Relaxed point defects in MgIn2S4 (R-3m)

Each is one defect in a periodic cell, named by the atoms that it adds and removes. Nearby atoms may have rearranged, and its site needn't be the most stable one. Unless it was free, the lattice is the bulk crystal's, which may come from another functional.

One S vacancy (In14Mg7S27, charge +2), relaxed in r2SCAN+rVV10:
48
Lattice="-9.7386 -3.3736 0 -7.7909 6.7471 0 -1.9477 -1.1245 -12.6127" pbc="T T T"
Mg -9.738 -1.116 -12.602
Mg -11.478 -4.363 -12.373
Mg -6.056 -1.004 -12.37
Mg -11.677 2.019 -12.386
S -3.899 -0.068 -11.363
S -13.559 3.409 -11.389
S -9.795 3.437 -11.375
S -15.573 0.006 -11.339
S -9.585 -3.316 -11.21
S -11.705 -0.152 -11.227
S -7.917 0.114 -11.207
In -15.582 0.027 -8.964
In -3.984 0.05 -8.975
In -9.738 3.304 -8.989
In -13.61 3.384 -8.994
In -9.626 -3.296 -8.832
In -11.697 -0.025 -8.845
In -7.813 0.034 -8.821
S -9.745 5.638 -7.868
S -13.678 -1.138 -7.795
S -5.846 -1.14 -7.818
S -15.507 2.245 -7.798
S -11.688 2.269 -7.829
S -7.791 2.32 -7.795
S -9.748 -1.094 -7.689
In -9.744 5.591 -5.208
S -9.613 -3.298 -4.876
S -4.034 0.053 -4.872
S -9.721 3.177 -4.918
S -11.688 -0.003 -4.77
S -13.637 3.359 -4.763
S -5.828 3.36 -4.766
S -7.782 -0.013 -4.728
In -11.701 2.26 -3.653
In -5.857 -1.17 -3.619
In -9.761 -1.105 -3.628
In -15.586 2.208 -3.645
In -7.752 2.242 -3.631
In -3.864 2.244 -3.643
S -3.894 2.197 -1.266
S -15.628 2.281 -1.268
S -11.63 2.282 -1.279
S -7.821 2.295 -1.253
S -9.761 -1.174 -1.248
S -5.806 -1.109 -1.242
Mg -11.711 -0.011 -0.009
Mg -13.596 3.363 -0.01
Mg -5.84 3.41 -0.009

One S vacancy (In14Mg7S27, charge -2), relaxed in r2SCAN+rVV10:
48
Lattice="-9.7386 -3.3736 0 -7.7909 6.7471 0 -1.9477 -1.1245 -12.6127" pbc="T T T"
Mg -13.627 -1.094 -12.568
Mg -9.724 -1.088 -12.579
Mg -5.804 -1.055 -12.564
Mg -15.587 2.311 -12.577
Mg -11.659 -4.426 -12.547
Mg -11.659 2.33 -12.524
Mg -7.8 2.338 -12.548
S -9.674 -3.3 -11.341
S -15.56 0.041 -11.308
S -11.683 0.05 -11.33
S -7.794 0.068 -11.342
S -3.899 0.068 -11.318
S -13.627 3.434 -11.313
S -9.72 3.473 -11.291
In -3.832 -0.459 -8.88
In -15.572 -0.164 -8.896
In -11.708 -0.055 -8.915
In -7.981 0.005 -8.942
In -17.606 2.93 -8.898
In -13.582 3.34 -8.901
In -9.747 4.076 -8.885
S -13.598 -1.38 -7.921
S -9.815 -1.348 -7.92
S -11.556 2.254 -7.937
S -7.967 2.323 -7.934
S -6.088 -1.153 -7.828
S -15.393 2.084 -7.803
S -9.744 -3.391 -4.83
S -11.685 0.009 -4.814
S -7.795 0.014 -4.812
S -3.871 -0.011 -4.83
S -5.847 3.348 -4.814
S -13.618 3.374 -4.818
S -9.739 3.383 -4.81
In -9.739 -1.137 -3.698
In -5.84 -1.123 -3.696
In -15.572 2.234 -3.705
In -11.687 2.249 -3.66
In -3.889 2.234 -3.685
In -7.799 2.252 -3.658
In -9.737 5.616 -3.655
S -9.729 -1.074 -1.329
S -5.81 -1.064 -1.327
S -15.567 2.297 -1.336
S -11.674 2.298 -1.289
S -7.794 2.306 -1.288
S -3.905 2.303 -1.316
S -9.721 5.673 -1.297

One S vacancy (In14Mg7S27, charge +1, atomic moments summing to 0.7 μB), relaxed in r2SCAN+rVV10:
48
Lattice="-9.7386 -3.3736 0 -7.7909 6.7471 0 -1.9477 -1.1245 -12.6127" pbc="T T T"
Mg -9.732 -1.116 -12.606
Mg -11.471 -4.351 -12.393
Mg -6.074 -0.996 -12.391
Mg -11.678 1.999 -12.402
S -3.914 -0.072 -11.397
S -13.553 3.413 -11.393
S -9.808 3.435 -11.414
S -15.576 0.012 -11.319
S -9.578 -3.307 -11.216
S -11.705 -0.159 -11.212
S -7.921 0.116 -11.193
In -3.963 0.042 -9.006
In -9.741 3.331 -9.024
In -13.606 3.391 -8.996
In -15.579 0.032 -8.943
In -9.644 -3.3 -8.835
In -11.695 -0.017 -8.83
In -7.808 0.038 -8.804
S -9.75 5.636 -7.928
S -13.676 -1.148 -7.802
S -5.832 -1.134 -7.827
S -15.505 2.26 -7.8
S -11.679 2.282 -7.841
S -7.806 2.333 -7.806
S -9.745 -1.093 -7.687
In -9.749 5.582 -5.15
S -9.509 -3.246 -4.869
S -4.147 0.106 -4.864
S -9.71 3.04 -4.915
S -11.723 -0.056 -4.735
S -7.796 -0.027 -4.722
S -13.568 3.337 -4.743
S -5.855 3.413 -4.743
In -5.868 -1.175 -3.636
In -9.754 -1.123 -3.63
In -11.651 2.21 -3.645
In -7.758 2.226 -3.639
In -3.935 2.231 -3.639
In -15.558 2.264 -3.639
S -3.906 2.218 -1.252
S -15.608 2.287 -1.253
S -11.636 2.271 -1.26
S -9.758 -1.149 -1.24
S -5.808 -1.115 -1.245
S -7.805 2.283 -1.249
Mg -11.715 -0.008 -0.006
Mg -13.595 3.368 -0.009
Mg -5.842 3.414 -0.007

One Mg vacancy (In14Mg6S28, charge -2), relaxed in r2SCAN+rVV10:
48
Lattice="-9.7386 -3.3736 0 -7.7909 6.7471 0 -1.9477 -1.1245 -12.6127" pbc="T T T"
Mg -9.777 -1.177 -12.61
Mg -15.647 2.254 -12.61
Mg -7.824 2.311 -12.61
S -7.789 0.007 -11.355
S -9.729 -3.361 -11.314
S -15.56 -0.002 -11.317
S -11.693 0.025 -11.319
S -3.89 0 -11.331
S -13.645 3.365 -11.322
S -9.736 3.375 -11.324
In -9.734 -3.35 -8.979
In -7.799 0.012 -8.984
In -3.911 0.014 -8.997
In -9.743 3.378 -8.991
In -15.583 0.013 -8.943
In -11.69 0.02 -8.946
In -13.648 3.387 -8.949
S -13.636 -1.11 -7.814
S -9.742 -1.093 -7.815
S -5.865 -1.113 -7.825
S -7.79 2.248 -7.824
S -15.585 2.256 -7.804
S -11.704 2.267 -7.813
S -9.747 5.634 -7.828
S -9.731 -3.39 -4.786
S -11.688 -0.006 -4.791
S -7.776 -0.023 -4.801
S -3.894 -0.012 -4.809
S -9.737 3.336 -4.795
S -13.614 3.358 -4.788
S -5.844 3.352 -4.798
In -5.832 -1.142 -3.663
In -7.788 2.221 -3.665
In -3.895 2.231 -3.67
In -9.736 -1.135 -3.622
In -15.569 2.228 -3.617
In -11.682 2.229 -3.63
In -9.744 5.595 -3.634
S -9.746 -1.119 -1.288
S -5.833 -1.111 -1.291
S -11.689 2.247 -1.258
S -7.786 2.228 -1.293
S -15.585 2.255 -1.282
S -3.92 2.254 -1.297
S -9.746 5.614 -1.299
Mg -11.659 -0.056 -0.003
Mg -3.828 0.002 -0.005
Mg -9.703 3.43 -0.001

One Mg vacancy (In14Mg6S28, charge -1, atomic moments summing to 0.7 μB), relaxed in r2SCAN+rVV10:
48
Lattice="-9.7386 -3.3736 0 -7.7909 6.7471 0 -1.9477 -1.1245 -12.6127" pbc="T T T"
Mg -9.726 -1.184 -12.584
Mg -15.634 2.253 -12.597
Mg -7.809 2.303 -12.608
S -3.865 -0.049 -11.351
S -9.78 -3.423 -11.325
S -15.565 -0.025 -11.314
S -11.677 -0.007 -11.331
S -7.791 0.008 -11.336
S -9.762 3.294 -11.302
S -13.655 3.36 -11.32
In -9.732 -3.347 -8.979
In -7.802 0.019 -8.955
In -3.91 0.019 -8.998
In -15.588 0.02 -8.931
In -11.693 0.014 -8.946
In -13.65 3.387 -8.94
In -9.751 3.396 -8.941
S -13.64 -1.116 -7.824
S -9.746 -1.1 -7.817
S -5.857 -1.109 -7.83
S -15.591 2.261 -7.806
S -11.709 2.256 -7.813
S -7.796 2.26 -7.815
S -9.752 5.646 -7.826
S -9.727 -3.399 -4.788
S -11.684 -0.015 -4.799
S -7.771 -0.013 -4.801
S -3.889 -0.015 -4.81
S -9.732 3.347 -4.793
S -13.621 3.357 -4.782
S -5.838 3.361 -4.787
In -9.729 -1.15 -3.671
In -5.829 -1.138 -3.673
In -11.677 2.226 -3.658
In -7.785 2.229 -3.667
In -3.89 2.224 -3.681
In -15.568 2.228 -3.616
In -9.749 5.596 -3.635
S -5.823 -1.11 -1.292
S -9.716 -1.043 -1.311
S -11.687 2.243 -1.276
S -15.614 2.299 -1.263
S -7.802 2.257 -1.282
S -3.914 2.275 -1.299
S -9.698 5.674 -1.288
Mg -11.67 -0.051 -0.004
Mg -3.845 -0.004 -0.016
Mg -9.752 3.435 -0.028

One In vacancy (In13Mg7S28, charge -3), relaxed in r2SCAN+rVV10:
48
Lattice="-9.7386 -3.3736 0 -7.7909 6.7471 0 -1.9477 -1.1245 -12.6127" pbc="T T T"
S -9.778 -3.38 -11.311
S -15.574 0.005 -11.309
S -7.748 -0.03 -11.333
S -11.675 0.057 -11.338
S -13.657 3.365 -11.282
S -3.891 0.035 -11.247
S -9.71 3.354 -11.246
In -11.694 0.023 -8.975
In -7.794 0.007 -8.968
In -9.758 -3.36 -8.941
In -15.58 0.015 -8.939
In -3.899 0.016 -8.877
In -13.654 3.379 -8.92
In -9.736 3.389 -8.875
S -13.629 -1.08 -7.795
S -9.754 -1.098 -7.828
S -5.87 -1.12 -7.792
S -7.767 2.236 -7.799
S -15.613 2.253 -7.795
S -11.709 2.251 -7.795
S -9.738 5.642 -7.766
S -9.731 3.347 -4.854
S -9.744 -3.407 -4.81
S -3.876 -0.016 -4.824
S -11.691 -0.016 -4.703
S -7.792 -0.019 -4.688
S -13.628 3.346 -4.704
S -5.826 3.372 -4.705
In -9.753 -1.272 -3.695
In -5.726 -1.086 -3.708
In -3.879 2.104 -3.68
In -15.694 2.286 -3.669
In -11.573 2.31 -3.69
In -7.885 2.311 -3.709
S -9.73 5.631 -1.375
S -9.731 -1.124 -1.277
S -5.849 -1.12 -1.29
S -11.687 2.241 -1.279
S -7.79 2.246 -1.291
S -15.572 2.252 -1.258
S -3.901 2.259 -1.269
Mg -3.76 -0.069 -0.129
Mg -9.734 3.528 -0.136
Mg -7.92 6.673 -0.108
Mg -11.67 -0.003 -0.036
Mg -7.789 0.002 -0.047
Mg -13.636 3.391 -0.037
Mg -5.853 3.366 -0.032

One In vacancy (In13Mg7S28, charge -2, atomic moments summing to 0.6 μB), relaxed in r2SCAN+rVV10:
48
Lattice="-9.7386 -3.3736 0 -7.7909 6.7471 0 -1.9477 -1.1245 -12.6127" pbc="T T T"
S -9.715 -3.361 -11.289
S -15.581 0.011 -11.311
S -11.686 -0.013 -11.306
S -7.804 0.023 -11.305
S -3.89 0.004 -11.316
S -13.621 3.38 -11.33
S -9.762 3.395 -11.339
In -13.649 3.396 -8.955
In -9.763 3.404 -8.955
In -9.757 -3.355 -8.912
In -15.591 0.016 -8.939
In -11.696 0.017 -8.932
In -7.805 0.017 -8.933
In -3.905 0.014 -8.939
S -13.647 -1.113 -7.809
S -9.752 -1.1 -7.796
S -5.858 -1.11 -7.811
S -15.585 2.265 -7.814
S -11.707 2.27 -7.823
S -7.815 2.275 -7.829
S -9.76 5.637 -7.806
S -9.727 3.398 -4.782
S -9.831 -3.46 -4.699
S -11.69 -0.018 -4.729
S -7.77 -0.029 -4.734
S -13.628 3.357 -4.733
S -5.821 3.35 -4.728
S -3.728 -0.106 -4.616
In -9.735 -1.26 -3.726
In -5.733 -1.093 -3.705
In -3.88 2.118 -3.694
In -15.67 2.277 -3.706
In -11.588 2.295 -3.718
In -7.879 2.284 -3.726
S -9.732 -1.095 -1.303
S -5.864 -1.13 -1.284
S -11.693 2.233 -1.3
S -7.775 2.237 -1.306
S -15.556 2.258 -1.288
S -3.909 2.272 -1.278
S -9.732 5.634 -1.203
Mg -9.7 -3.331 -0.074
Mg -11.688 -0.004 -0.05
Mg -3.916 0.017 -0.071
Mg -9.741 3.326 -0.086
Mg -5.852 3.388 -0.055
Mg -7.787 0.001 -0.042
Mg -13.622 3.379 -0.047

One interstitial S atom (In14Mg7S29, charge -2), loosely relaxed in r2SCAN+rVV10:
50
Lattice="-9.7386 -3.3736 0 -7.7909 6.7471 0 -1.9477 -1.1245 -12.6127" pbc="T T T"
Mg -7.846 2.305 -12.597
Mg -5.822 -1.124 -12.514
Mg -11.71 2.284 -12.517
Mg -9.765 5.602 -12.514
S -9.638 -3.334 -11.475
S -11.709 -0.108 -11.486
S -7.882 0.07 -11.465
S -15.579 0.007 -11.325
S -3.899 -0.022 -11.218
S -13.621 3.394 -11.225
S -9.771 3.398 -11.229
In -9.277 -3.278 -9.122
In -11.796 -0.482 -9.134
In -8.142 0.331 -9.107
In -15.577 -0.013 -8.929
In -4.022 -0.251 -8.758
In -13.367 3.39 -8.757
In -9.883 3.577 -8.763
S -6.391 -0.901 -8.074
S -1.499 -0.799 -8.089
S -11.571 1.679 -8.134
S -9.743 -1.158 -7.935
S -13.75 -1.288 -7.821
S -15.376 2.218 -7.825
S -7.865 2.436 -7.809
S -11.709 4.493 -7.211
S -9.729 -3.398 -4.829
S -11.684 0.015 -4.808
S -7.798 0.017 -4.826
S -3.856 0.055 -4.821
S -13.67 3.36 -4.795
S -9.728 3.386 -4.807
S -5.818 3.376 -4.788
In -5.817 -1.101 -3.758
In -9.737 -1.144 -3.726
In -11.689 2.273 -3.696
In -7.794 2.263 -3.701
In -9.736 5.632 -3.674
In -15.599 2.245 -3.647
In -3.872 2.263 -3.648
S -9.763 -1.192 -1.356
S -5.79 -1.106 -1.378
S -11.683 2.236 -1.317
S -15.589 2.262 -1.278
S -7.838 2.298 -1.336
S -3.922 2.253 -1.278
S -9.75 5.629 -1.293
Mg -7.793 0.001 -0.14
Mg -11.714 -0.064 -0.004
Mg -13.567 3.391 -0.01

One interstitial S atom (In14Mg7S29, charge -1, atomic moments summing to 0.7 μB), loosely relaxed in r2SCAN+rVV10:
50
Lattice="-9.7386 -3.3736 0 -7.7909 6.7471 0 -1.9477 -1.1245 -12.6127" pbc="T T T"
Mg -5.819 -1.127 -12.565
Mg -11.708 2.278 -12.577
Mg -7.821 2.292 -12.61
Mg -9.756 5.601 -12.571
S -11.701 -0.068 -11.458
S -9.667 -3.348 -11.443
S -7.848 0.047 -11.431
S -15.581 0.01 -11.329
S -13.619 3.394 -11.273
S -9.767 3.39 -11.268
S -3.889 -0.021 -11.246
In -9.346 -3.312 -9.1
In -11.859 -0.368 -9.114
In -8.121 0.17 -9.077
In -15.632 -0.043 -8.943
In -4.039 -0.19 -8.834
In -13.441 3.379 -8.842
In -9.849 3.466 -8.844
S -6.332 -1.044 -7.992
S -11.662 1.795 -8.032
S -9.334 5.831 -7.989
S -9.848 -1.178 -7.911
S -13.774 -1.276 -7.818
S -15.428 2.189 -7.83
S -7.879 2.308 -7.816
S -11.537 4.663 -7.199
S -9.716 -3.363 -4.829
S -11.672 0.024 -4.799
S -7.786 0.031 -4.816
S -3.856 0.082 -4.785
S -13.632 3.392 -4.816
S -9.704 3.397 -4.8
S -5.812 3.396 -4.795
In -9.725 -1.121 -3.706
In -5.815 -1.086 -3.734
In -15.579 2.273 -3.676
In -11.669 2.285 -3.701
In -7.771 2.273 -3.689
In -9.717 5.652 -3.686
In -3.871 2.298 -3.638
S -5.801 -1.111 -1.355
S -9.753 -1.173 -1.333
S -11.684 2.245 -1.322
S -15.58 2.259 -1.3
S -7.816 2.288 -1.32
S -3.909 2.257 -1.268
S -9.74 5.632 -1.306
Mg -7.786 0.005 -0.117
Mg -11.701 -0.035 -0.015
Mg -13.588 3.383 -0.027

One interstitial Mg atom (In14Mg8S28, charge +2), relaxed in r2SCAN+rVV10:
50
Lattice="-9.7386 -3.3736 0 -7.7909 6.7471 0 -1.9477 -1.1245 -12.6127" pbc="T T T"
Mg -9.745 -1.119 -12.555
S -9.69 -3.359 -11.283
S -15.584 0.005 -11.284
S -11.708 -0.04 -11.28
S -7.83 0.045 -11.278
S -3.904 0.083 -11.128
S -13.701 3.341 -11.123
S -9.671 3.354 -11.13
Mg -11.688 4.511 -11.138
In -9.772 -3.357 -8.9
In -15.587 0.014 -8.902
In -11.67 0.027 -8.897
In -7.791 -0.019 -8.894
In -3.898 0.099 -8.687
In -13.712 3.334 -8.681
In -9.665 3.349 -8.69
S -9.748 -1.12 -7.778
S -5.862 -1.11 -7.712
S -13.632 -1.016 -7.709
S -15.684 2.224 -7.705
S -11.683 2.239 -7.71
S -7.721 2.2 -7.713
S -9.73 5.647 -7.705
S -11.668 -0.007 -4.798
S -7.786 -0.015 -4.787
S -5.827 3.349 -4.788
S -13.637 3.362 -4.802
S -9.767 -3.394 -4.7
S -3.859 -0.043 -4.7
S -9.714 3.401 -4.698
In -9.732 -1.117 -3.665
In -5.858 -1.15 -3.672
In -15.568 2.221 -3.694
In -11.695 2.233 -3.702
In -7.76 2.219 -3.667
In -3.875 2.249 -3.691
In -9.727 5.612 -3.54
S -5.919 -1.189 -1.282
S -9.769 -1.033 -1.277
S -15.584 2.192 -1.3
S -7.709 2.226 -1.278
S -11.744 2.28 -1.307
S -3.85 2.273 -1.297
S -9.745 5.62 -1.096
Mg -9.72 3.128 -0.152
Mg -9.536 -3.222 -0.148
Mg -4.139 0.093 -0.145
Mg -11.708 0.078 -0.015
Mg -13.693 3.325 -0.015
Mg -5.775 3.353 -0.015

One interstitial In atom (In15Mg7S28, charge +3), loosely relaxed in r2SCAN+rVV10:
50
Lattice="-9.7386 -3.3736 0 -7.7909 6.7471 0 -1.9477 -1.1245 -12.6127" pbc="T T T"
Mg -11.667 -4.406 -12.606
Mg -9.671 -1.182 -12.611
Mg -5.87 -1.056 -12.611
Mg -15.666 2.207 -12.606
S -15.558 0.002 -11.284
S -7.816 0.032 -11.289
S -3.894 -0.026 -11.281
S -9.726 -3.367 -11.24
S -11.691 -0.151 -11.164
S -13.798 3.466 -11.141
S -9.579 3.487 -11.144
In -11.683 2.278 -10.992
In -9.746 -3.357 -8.86
In -15.547 0.002 -8.908
In -3.937 -0.023 -8.907
In -7.812 0.068 -8.914
In -11.683 -0.232 -8.708
In -13.864 3.506 -8.678
In -9.537 3.536 -8.685
S -11.693 2.27 -8.192
S -13.697 -1.178 -7.7
S -9.652 -1.136 -7.69
S -5.887 -1.018 -7.689
S -15.671 2.192 -7.678
S -7.722 2.251 -7.68
S -9.769 5.742 -7.658
S -11.651 -0.052 -4.851
S -9.707 -3.316 -4.789
S -7.737 -0.06 -4.806
S -3.941 0.002 -4.823
S -13.686 3.368 -4.831
S -5.788 3.426 -4.83
S -9.728 3.369 -4.384
In -11.867 2.131 -3.738
In -7.582 2.145 -3.734
In -3.884 2.247 -3.714
In -9.741 5.839 -3.704
In -5.813 -1.174 -3.63
In -9.697 -1.082 -3.633
In -15.615 2.258 -3.634
Mg -9.741 3.349 -1.717
S -9.734 -1.066 -1.251
S -15.643 2.231 -1.252
S -11.788 2.184 -1.312
S -7.694 2.188 -1.308
S -3.895 2.238 -1.328
S -9.738 5.707 -1.28
S -5.798 -1.18 -1.249
Mg -11.745 -0.063 -0.006
Mg -5.766 3.359 -0.012

One interstitial In atom (In15Mg7S28, charge +2, atomic moments summing to 0.7 μB), relaxed in r2SCAN+rVV10:
50
Lattice="-9.7386 -3.3736 0 -7.7909 6.7471 0 -1.9477 -1.1245 -12.6127" pbc="T T T"
Mg -9.759 -1.12 -12.593
Mg -15.604 2.226 -12.578
S -3.892 0.006 -11.409
S -13.63 3.374 -11.391
S -9.712 3.379 -11.42
S -9.746 -3.372 -11.298
S -15.585 -0.013 -11.299
S -11.687 -0.003 -11.301
S -7.803 0.018 -11.309
In -3.911 0.083 -9.072
In -13.689 3.319 -9.059
In -9.665 3.342 -9.083
In -9.65 -3.336 -8.933
In -11.692 -0.091 -8.936
In -15.584 -0.002 -8.924
In -7.871 0.059 -8.942
S -5.819 -1.146 -7.921
S -11.672 2.284 -7.914
S -9.777 5.609 -7.93
S -13.647 -1.15 -7.785
S -9.743 -1.124 -7.758
S -15.551 2.25 -7.782
S -7.816 2.278 -7.785
In -11.685 4.503 -6.312
S -5.837 3.379 -4.859
S -9.767 -3.368 -4.838
S -11.673 0.028 -4.835
S -7.766 -0.025 -4.837
S -3.908 -0.034 -4.705
S -13.595 3.393 -4.692
S -9.761 3.401 -4.701
In -9.735 -1.118 -3.693
In -15.668 2.219 -3.685
In -7.71 2.193 -3.679
In -3.888 2.342 -3.685
In -11.671 2.172 -3.551
In -9.68 5.681 -3.56
In -5.917 -1.087 -3.537
S -9.734 -1.111 -1.319
S -15.573 2.25 -1.319
S -7.778 2.232 -1.312
S -3.896 2.253 -1.319
S -5.87 -1.13 -1.2
S -11.69 2.245 -1.213
S -9.742 5.623 -1.228
Mg -9.716 -3.351 -0.039
Mg -11.687 0.001 -0.005
Mg -3.918 0.021 -0.002
Mg -9.717 3.352 -0.006
Mg -5.822 3.37 -0.027

S in place of one Mg atom (In14Mg6S29, charge +1, atomic moments summing to 0.7 μB), relaxed in r2SCAN+rVV10:
49
Lattice="-9.7386 -3.3736 0 -7.7909 6.7471 0 -1.9477 -1.1245 -12.6127" pbc="T T T"
Mg -13.672 -1.074 -12.549
Mg -5.899 -1.088 -12.538
S -9.825 -3.476 -11.41
S -9.691 3.502 -11.426
S -15.621 0.029 -11.338
S -11.674 0.039 -11.329
S -7.877 0.002 -11.299
S -13.645 3.392 -11.324
S -4.066 0.121 -11.193
In -9.831 -3.33 -8.983
In -15.616 0.063 -8.957
In -9.787 3.484 -8.996
In -7.84 0.05 -8.914
In -11.734 0.056 -8.947
In -13.68 3.453 -8.939
In -3.994 0.105 -8.819
S -15.656 2.324 -7.871
S -11.704 2.325 -7.874
S -7.86 2.328 -7.872
S -9.802 -1.104 -7.847
S -5.924 -1.079 -7.754
S -13.68 -1.001 -7.765
S -9.797 5.685 -7.817
S -13.554 3.331 -4.86
S -5.798 3.255 -4.855
S -9.683 -3.43 -4.802
S -9.676 3.355 -4.773
S -11.62 -0.076 -4.749
S -7.774 -0.072 -4.745
S -3.818 -0.072 -4.747
In -15.486 2.147 -3.799
In -5.797 -1.199 -3.68
In -11.636 2.202 -3.704
In -7.744 2.198 -3.672
In -3.863 2.189 -3.663
In -9.692 -1.229 -3.624
In -9.645 5.58 -3.634
S -15.412 2.132 -1.425
S -5.833 -1.14 -1.294
S -11.602 2.249 -1.32
S -7.804 2.213 -1.289
S -3.857 2.223 -1.282
S -9.786 -1.25 -1.193
S -9.653 5.727 -1.208
Mg -13.579 3.34 -0.079
Mg -5.805 3.325 -0.07
S -9.739 -3.372 -0.003
Mg -7.804 -0.021 -0.006
Mg -9.726 3.397 0

S in place of one In atom (In13Mg7S29, charge +1), relaxed in r2SCAN+rVV10:
49
Lattice="-9.7386 -3.3736 0 -7.7909 6.7471 0 -1.9477 -1.1245 -12.6127" pbc="T T T"
Mg -9.741 -1.123 -12.61
Mg -11.491 -4.376 -12.457
Mg -11.683 2.021 -12.459
Mg -6.049 -1.015 -12.44
S -3.904 -0.071 -11.404
S -13.564 3.402 -11.399
S -9.809 3.427 -11.411
S -9.599 -3.327 -11.253
S -15.58 -0.001 -11.34
S -11.708 -0.141 -11.239
S -7.906 0.098 -11.238
In -15.591 0.013 -8.957
In -3.907 0.003 -9.006
In -13.638 3.388 -8.997
In -9.757 3.394 -9.011
In -9.727 -3.357 -8.869
In -11.695 -0.015 -8.852
In -7.82 0.025 -8.851
S -5.837 -1.123 -7.851
S -11.695 2.28 -7.857
S -9.767 5.627 -7.863
S -13.678 -1.16 -7.826
S -15.545 2.253 -7.824
S -7.826 2.311 -7.833
S -9.747 -1.127 -7.73
S -9.713 3.241 -4.883
S -9.744 -3.383 -4.769
S -11.697 -0.025 -4.789
S -7.781 -0.03 -4.783
S -3.876 -0.004 -4.765
S -13.621 3.365 -4.779
S -5.85 3.356 -4.781
In -9.74 -1.123 -3.669
In -5.835 -1.143 -3.658
In -15.571 2.229 -3.676
In -11.648 2.243 -3.7
In -7.814 2.232 -3.675
In -3.903 2.251 -3.664
S -9.741 5.639 -3.657
S -9.728 5.708 -1.75
S -9.75 -1.143 -1.281
S -5.826 -1.116 -1.272
S -3.906 2.22 -1.281
S -15.593 2.272 -1.291
S -11.645 2.253 -1.305
S -7.808 2.261 -1.284
Mg -11.71 -0.017 -0.021
Mg -13.592 3.358 -0.03
Mg -5.856 3.408 -0.019

Mg in place of one S atom (In14Mg8S27, charge +2), loosely relaxed in r2SCAN+rVV10:
49
Lattice="-9.7386 -3.3736 0 -7.7909 6.7471 0 -1.9477 -1.1245 -12.6127" pbc="T T T"
Mg -9.736 -1.078 -12.598
Mg -13.683 -1.002 -12.604
Mg -11.661 2.035 -12.487
Mg -6.276 -1.11 -12.273
Mg -19.04 2.316 -12.297
S -3.909 -0.099 -11.508
S -15.627 0.007 -11.363
S -13.555 3.364 -11.402
S -9.818 3.435 -11.386
S -11.711 -0.141 -11.272
S -9.488 -3.238 -11.204
S -7.977 0.186 -11.193
In -3.898 -0.051 -9.048
In -15.598 -0.017 -8.973
In -13.629 3.327 -8.998
In -9.747 3.352 -8.982
In -11.682 -0.046 -8.874
In -9.693 -3.381 -8.808
In -7.823 0.016 -8.798
S -13.673 -1.213 -7.903
S -5.821 -1.161 -7.907
S -11.684 2.233 -7.857
S -9.77 5.611 -7.897
S -15.517 2.199 -7.816
S -7.813 2.302 -7.806
S -9.752 -1.137 -7.716
S -9.761 -3.435 -4.861
S -3.852 -0.063 -4.862
S -11.683 0.004 -4.831
S -7.738 0.028 -4.831
S -13.626 3.396 -4.8
S -9.738 3.436 -4.773
S -5.879 3.402 -4.821
In -9.683 -1.173 -3.879
In -3.944 2.2 -3.878
In -5.784 -1.092 -3.71
In -15.597 2.294 -3.731
In -11.676 2.253 -3.74
In -7.821 2.265 -3.71
In -9.733 5.556 -3.383
S -9.776 -1.2 -1.403
Mg -1.956 0.728 -1.43
S -3.888 2.153 -1.409
S -5.89 -1.116 -1.299
S -15.569 2.242 -1.321
S -11.621 2.288 -1.338
S -7.801 2.261 -1.307
Mg -13.575 3.357 -0.079
Mg -5.905 3.437 -0.007

Mg in place of one S atom (In14Mg8S27, charge +4), relaxed in r2SCAN+rVV10:
49
Lattice="-9.7386 -3.3736 0 -7.7909 6.7471 0 -1.9477 -1.1245 -12.6127" pbc="T T T"
Mg -11.258 -4.24 -12.585
Mg -11.648 1.82 -12.582
Mg -6.303 -0.936 -12.53
S -15.582 0.027 -11.427
S -13.619 3.377 -11.356
S -9.708 3.45 -11.356
S -9.48 -3.276 -11.266
S -11.746 -0.22 -11.283
S -3.96 0.07 -11.263
S -8.016 0.202 -11.252
Mg -11.681 4.553 -10.944
In -15.577 0.02 -9.054
In -9.69 -3.29 -8.891
In -11.677 -0.01 -8.908
In -7.816 -0.018 -8.877
In -13.735 3.302 -8.87
In -9.622 3.252 -8.885
In -3.996 0.18 -8.792
S -11.679 2.274 -7.884
S -9.764 5.63 -7.899
S -5.862 -1.166 -7.839
S -13.675 -1 -7.758
S -15.628 2.193 -7.796
S -7.697 2.251 -7.799
S -9.762 -1.099 -7.739
In -9.729 5.58 -5.178
S -9.603 -3.289 -4.961
S -4.032 0.037 -4.965
S -9.701 3.16 -5.011
S -13.629 3.358 -4.87
S -11.679 -0.015 -4.85
S -7.781 -0.028 -4.805
S -5.824 3.333 -4.846
In -15.574 2.197 -3.79
In -3.858 2.228 -3.754
In -11.696 2.251 -3.786
In -5.852 -1.179 -3.72
In -9.754 -1.111 -3.709
In -7.748 2.221 -3.72
S -15.638 2.221 -1.393
S -3.819 2.153 -1.359
S -11.648 2.341 -1.393
S -5.879 -1.161 -1.327
S -9.793 -1.116 -1.314
S -7.75 2.276 -1.328
Mg -11.736 0.094 -0.164
Mg -13.666 3.31 -0.184
Mg -5.73 3.367 -0.186
Mg -7.814 0.017 -0.055
